Relaxed structures: Sb(0001) on SrSnO3(001) (orthorhombic perovskite structure)

The metal film is strained to fit the substrate, and the learned potential PET-MAD placed it. DFT then relaxed the substrate's upper half and the film's two nearest planes, with the rest of the film rigid.

The substrate's slab alone (72 O, 24 Sn and 24 Sr atoms), relaxed in r2SCAN+rVV10:
120
Lattice="0 8.0662 0 -17.1396 0 0 0 0 32.6323" pbc="T T F"
O -12.556 0.073 5.5
O -6.843 0.073 5.5
O -1.13 0.073 5.5
O -12.555 3.951 5.5
O -6.842 3.951 5.5
O -1.129 3.951 5.5
O -14.554 6.045 6.089
O -8.841 6.045 6.089
O -3.128 6.045 6.089
Sr -11.437 6.045 6.175
Sr -5.724 6.045 6.175
Sr -0.01 6.045 6.175
Sr -17.112 2.012 6.402
Sr -11.399 2.012 6.402
Sr -5.686 2.012 6.402
Sn -14.158 4.079 6.592
Sn -8.444 4.079 6.592
Sn -2.731 4.079 6.592
Sn -14.158 8.012 6.593
Sn -8.445 8.012 6.593
Sn -2.732 8.012 6.593
O -14.539 2.013 6.692
O -8.826 2.013 6.692
O -3.112 2.013 6.692
O -15.941 4.247 7.628
O -10.228 4.247 7.628
O -4.515 4.247 7.628
O -15.942 7.845 7.628
O -10.229 7.845 7.628
O -4.516 7.845 7.628
O -13.149 4.28 8.316
O -7.436 4.28 8.316
O -1.723 4.28 8.316
O -13.149 7.815 8.317
O -7.436 7.815 8.317
O -1.723 7.815 8.317
O -11.534 2.014 8.949
O -5.821 2.014 8.949
O -0.108 2.014 8.949
Sn -17.121 0.004 9.339
Sn -11.408 0.004 9.339
Sn -5.695 0.004 9.339
Sn -17.121 4.025 9.338
Sn -11.408 4.025 9.338
Sn -5.695 4.025 9.338
Sr -14.151 2.015 9.396
Sr -8.438 2.015 9.396
Sr -2.725 2.015 9.396
Sr -14.459 6.046 9.419
Sr -8.746 6.046 9.419
Sr -3.033 6.046 9.419
O -17.012 6.048 9.71
O -11.299 6.048 9.71
O -5.586 6.048 9.71
O -15.523 0.286 10.606
O -9.81 0.286 10.606
O -4.097 0.286 10.606
O -15.523 3.747 10.606
O -9.81 3.747 10.606
O -4.097 3.747 10.606
O -12.648 0.27 11.027
O -6.935 0.27 11.027
O -1.222 0.27 11.027
O -12.648 3.758 11.026
O -6.935 3.758 11.026
O -1.222 3.758 11.026
O -14.165 6.048 11.883
O -8.451 6.048 11.883
O -2.738 6.048 11.883
Sr -17.004 2.015 12.21
Sr -11.291 2.015 12.21
Sr -5.578 2.015 12.21
Sr -11.606 6.048 12.174
Sr -5.893 6.048 12.174
Sr -0.18 6.048 12.174
Sn -14.268 0.002 12.265
Sn -8.555 0.002 12.265
Sn -2.842 0.002 12.265
Sn -14.268 4.027 12.266
Sn -8.555 4.027 12.266
Sn -2.842 4.027 12.266
O -14.396 2.015 12.651
O -8.683 2.015 12.651
O -2.97 2.015 12.651
O -16.01 4.28 13.284
O -10.297 4.28 13.284
O -4.584 4.28 13.284
O -16.011 7.816 13.284
O -10.297 7.816 13.284
O -4.584 7.816 13.284
O -13.095 4.252 13.982
O -7.382 4.252 13.982
O -1.668 4.252 13.982
O -13.095 7.844 13.982
O -7.382 7.844 13.982
O -1.669 7.844 13.982
O -11.688 2.015 14.905
O -5.974 2.015 14.905
O -0.261 2.015 14.905
Sn -17.02 4.082 15.008
Sn -11.307 4.082 15.008
Sn -5.594 4.082 15.008
Sn -17.02 8.014 15.008
Sn -11.307 8.014 15.008
Sn -5.594 8.014 15.008
Sr -14.26 2.015 15.199
Sr -8.546 2.015 15.199
Sr -2.833 2.015 15.199
Sr -14.298 6.048 15.44
Sr -8.585 6.048 15.44
Sr -2.871 6.048 15.44
O -11.7 6.048 15.517
O -5.987 6.048 15.517
O -0.273 6.048 15.517
O -15.42 0.078 16.102
O -9.706 0.078 16.102
O -3.993 0.078 16.102
O -15.419 3.952 16.102
O -9.706 3.952 16.102
O -3.993 3.952 16.102

The strained film alone (48 Sb atoms), relaxed in r2SCAN+rVV10:
48
Lattice="0 8.0662 0 -17.1396 0 0 0 0 32.6323" pbc="T T F"
Sb -15.377 2.504 18.124
Sb -11.092 2.504 18.124
Sb -6.807 2.504 18.124
Sb -2.522 2.504 18.124
Sb -13.235 6.537 18.124
Sb -8.95 6.537 18.124
Sb -4.665 6.537 18.124
Sb -0.38 6.537 18.124
Sb -13.235 3.861 19.577
Sb -8.95 3.861 19.577
Sb -4.665 3.861 19.577
Sb -0.38 3.861 19.577
Sb -15.377 7.894 19.577
Sb -11.092 7.894 19.577
Sb -6.807 7.894 19.577
Sb -2.522 7.894 19.577
Sb -13.235 1.376 21.812
Sb -8.95 1.376 21.812
Sb -4.665 1.376 21.812
Sb -0.38 1.376 21.812
Sb -15.377 5.409 21.812
Sb -11.093 5.409 21.812
Sb -6.808 5.409 21.812
Sb -2.523 5.409 21.812
Sb -15.377 2.721 23.323
Sb -11.093 2.721 23.323
Sb -6.808 2.721 23.323
Sb -2.523 2.721 23.323
Sb -13.235 6.754 23.323
Sb -8.95 6.754 23.323
Sb -4.665 6.754 23.323
Sb -0.38 6.754 23.323
Sb -15.378 0.032 25.594
Sb -11.093 0.032 25.594
Sb -6.808 0.032 25.594
Sb -2.523 0.032 25.594
Sb -13.235 4.065 25.594
Sb -8.95 4.065 25.594
Sb -4.665 4.065 25.594
Sb -0.38 4.065 25.594
Sb -13.235 1.376 27.104
Sb -8.95 1.376 27.104
Sb -4.665 1.376 27.104
Sb -0.38 1.376 27.104
Sb -15.377 5.409 27.104
Sb -11.093 5.409 27.104
Sb -6.808 5.409 27.104
Sb -2.523 5.409 27.104
